Relaxed structures from a DFT study of SiH2I2 adsorbed on a free monolayer of h-BN

They can include metastable forms and reference structures, such as a clean host or a free molecule. Learned potentials proposed many of the starting structures, and made any amorphous part.

A slab (B25H2I2N25Si), relaxed in r2SCAN+rVV10 with the first atom held:
55
Lattice="12.5026 0 0 -6.2513 10.8276 0 0 0 21" pbc="T T F"
B 0 1.444 5.028
N 1.251 0.723 5.047
N 6.253 0.723 5.047
N 8.753 0.723 5.01
N 11.253 0.723 5.011
B 7.503 1.445 5.024
B 10.003 1.444 5.01
N 0.001 2.888 5.032
N 7.503 2.888 5.013
N 10.003 2.889 5.007
B -1.249 3.61 5.019
B 1.251 3.61 5.049
B 6.253 3.61 5.032
B 8.752 3.61 5.009
N -1.249 5.054 5.026
N 6.252 5.054 5.027
N 8.753 5.054 5.017
B -2.5 5.776 5.029
B 0.001 5.776 5.046
B 5.003 5.776 5.048
B 7.502 5.776 5.033
N 7.503 7.219 5.05
N 3.752 9.385 5.048
B 2.501 10.108 5.037
B 5.002 10.107 5.036
N 3.752 0.723 5.063
B 2.501 1.444 5.057
B 5.002 1.445 5.056
N 2.501 2.888 5.058
N 5.002 2.889 5.051
B 3.752 3.61 5.057
N 1.251 5.054 5.055
N 3.752 5.054 5.059
B 2.502 5.776 5.06
N -2.499 7.219 5.051
N 0.001 7.22 5.058
N 2.502 7.219 5.062
N 5.002 7.219 5.056
B -3.75 7.941 5.055
B -1.249 7.942 5.058
B 1.251 7.942 5.059
B 3.752 7.941 5.057
B 6.253 7.941 5.053
N -3.75 9.385 5.061
N -1.249 9.385 5.063
N 1.251 9.385 5.053
N 6.252 9.385 5.05
B -5 10.107 5.053
B -2.5 10.107 5.063
B 0.001 10.107 5.056
H -2.071 4.454 7.72
I 9.954 1.416 8.698
I 7.36 4.515 8.699
Si 9.697 3.836 8.842
H -2.277 4.276 10.148

A slab (B25H2I2N25Si), relaxed in r2SCAN+rVV10 with the first atom held:
55
Lattice="12.5026 0 0 -6.2513 10.8276 0 0 0 21" pbc="T T F"
B 0 1.444 5.028
N 1.249 0.722 5.016
N 3.751 0.722 5.019
N 11.252 0.722 5.03
B 2.501 1.444 5.028
B 5 1.443 5.044
B 10.001 1.444 5.049
N -0.001 2.887 5.049
N 2.5 2.887 5.045
B 7.501 5.776 5.045
N 5.001 7.218 5.044
N 7.501 7.218 5.02
B -3.752 7.94 5.035
B 6.251 7.94 5.029
N -3.752 9.384 5.027
N 6.251 9.384 5.017
B -5.001 10.105 5.016
B -2.501 10.106 5.035
B 5 10.105 5.03
N 6.251 0.722 5.058
N 8.751 0.722 5.059
B 7.501 1.444 5.062
N 5 2.887 5.058
N 7.501 2.887 5.063
N 10.002 2.887 5.058
B -1.251 3.61 5.058
B 1.25 3.609 5.055
B 3.75 3.609 5.056
B 6.25 3.609 5.062
B 8.751 3.61 5.061
N -1.251 5.053 5.066
N 1.25 5.053 5.068
N 3.75 5.053 5.064
N 6.251 5.053 5.058
N 8.751 5.053 5.057
B -2.501 5.775 5.06
B 0 5.775 5.069
B 2.5 5.775 5.068
B 5 5.775 5.056
N -2.501 7.219 5.054
N -0.001 7.218 5.072
N 2.5 7.218 5.069
B -1.251 7.94 5.062
B 1.25 7.94 5.07
B 3.751 7.94 5.056
N -1.251 9.384 5.054
N 1.25 9.384 5.067
N 3.75 9.384 5.052
B -0.001 10.106 5.06
B 2.5 10.105 5.06
H 12.152 0.193 7.722
I 2.677 0.697 8.708
I 6.802 8.088 8.713
Si -5.791 10.52 8.85
H 12.373 0.06 10.152

A slab (B25H2I2N25Si), relaxed in r2SCAN+rVV10 with the first atom held:
55
Lattice="12.5026 0 0 -6.2513 10.8276 0 0 0 21" pbc="T T F"
B 0 1.444 5.028
N 1.25 0.722 5.049
N 8.753 0.722 5.049
N 11.253 0.721 5.028
B 7.502 1.443 5.045
B 10.003 1.443 5.03
N 0.001 2.887 5.011
N 7.502 2.887 5.03
N 10.002 2.887 5.011
B -1.249 3.609 5.012
B 1.25 3.609 5.038
B 6.251 3.609 5.047
B 8.753 3.609 5.016
N -1.25 5.052 5.016
N 1.251 5.053 5.05
N 8.752 5.053 5.018
B -2.499 5.775 5.018
B 0 5.774 5.041
B 7.503 5.775 5.042
N -2.5 7.219 5.018
N 7.502 7.218 5.05
B -3.75 7.939 5.04
B -1.25 7.939 5.042
N 3.751 0.722 5.059
N 6.252 0.722 5.059
B 2.501 1.444 5.053
B 5.001 1.443 5.058
N 2.501 2.887 5.053
N 5.001 2.887 5.058
B 3.751 3.609 5.06
N 3.751 5.053 5.066
N 6.252 5.053 5.055
B 2.5 5.774 5.064
B 5.001 5.775 5.065
N 0 7.218 5.052
N 2.501 7.218 5.071
N 5.002 7.218 5.069
B 1.25 7.94 5.065
B 3.751 7.94 5.07
B 6.252 7.94 5.061
N -3.75 9.383 5.054
N -1.25 9.384 5.057
N 1.251 9.384 5.066
N 3.751 9.384 5.064
N 6.252 9.384 5.058
B -5.001 10.105 5.054
B -2.5 10.105 5.056
B 0.001 10.105 5.062
B 2.501 10.105 5.062
B 5.002 10.106 5.051
H 8.392 3.433 7.783
I -1.232 2.299 8.7
I -2.568 6.114 8.698
Si 9.327 3.76 8.879
H 8.71 3.545 10.202

A slab (B25H2I2N25Si), relaxed in r2SCAN+rVV10 with the first atom held:
55
Lattice="12.5026 0 0 -6.2513 10.8276 0 0 0 21" pbc="T T F"
B 0 1.444 5.028
N 1.25 0.721 5.02
N 3.75 0.721 5.016
N 6.251 0.721 5.033
N 11.253 0.721 5.049
B 2.501 1.444 5.009
B 5.001 1.443 5.028
N 0 2.887 5.017
N 2.501 2.887 5.001
N 5.001 2.886 5.033
B -1.25 3.608 5.043
B 1.251 3.608 5.021
B 3.751 3.608 5.029
N 1.25 5.052 5.046
N 3.751 5.052 5.05
N -3.751 9.383 5.034
N -1.25 9.383 5.045
B -5.001 10.105 5.033
B -2.5 10.105 5.031
B 0 10.106 5.049
N 8.752 0.721 5.062
B 7.501 1.443 5.051
B 10.002 1.443 5.056
N 7.501 2.886 5.059
N 10.002 2.887 5.055
B 6.251 3.608 5.053
B 8.752 3.608 5.061
N -1.25 5.052 5.055
N 6.251 5.052 5.062
N 8.752 5.052 5.064
B -2.5 5.774 5.061
B 0 5.774 5.055
B 2.501 5.774 5.056
B 5.001 5.773 5.061
B 7.501 5.773 5.064
N -2.501 7.218 5.059
N 0 7.218 5.063
N 2.501 7.218 5.068
N 5.001 7.218 5.068
N 7.502 7.218 5.062
B -3.751 7.939 5.052
B -1.25 7.94 5.057
B 1.25 7.94 5.067
B 3.751 7.939 5.069
B 6.251 7.939 5.062
N 1.25 9.383 5.065
N 3.751 9.383 5.069
N 6.252 9.383 5.054
B 2.5 10.105 5.066
B 5.001 10.106 5.058
H -4.055 10.345 7.755
I 4.985 0.816 8.719
I 1.296 2.472 8.688
Si 2.586 0.411 8.864
H -3.949 10.635 10.18
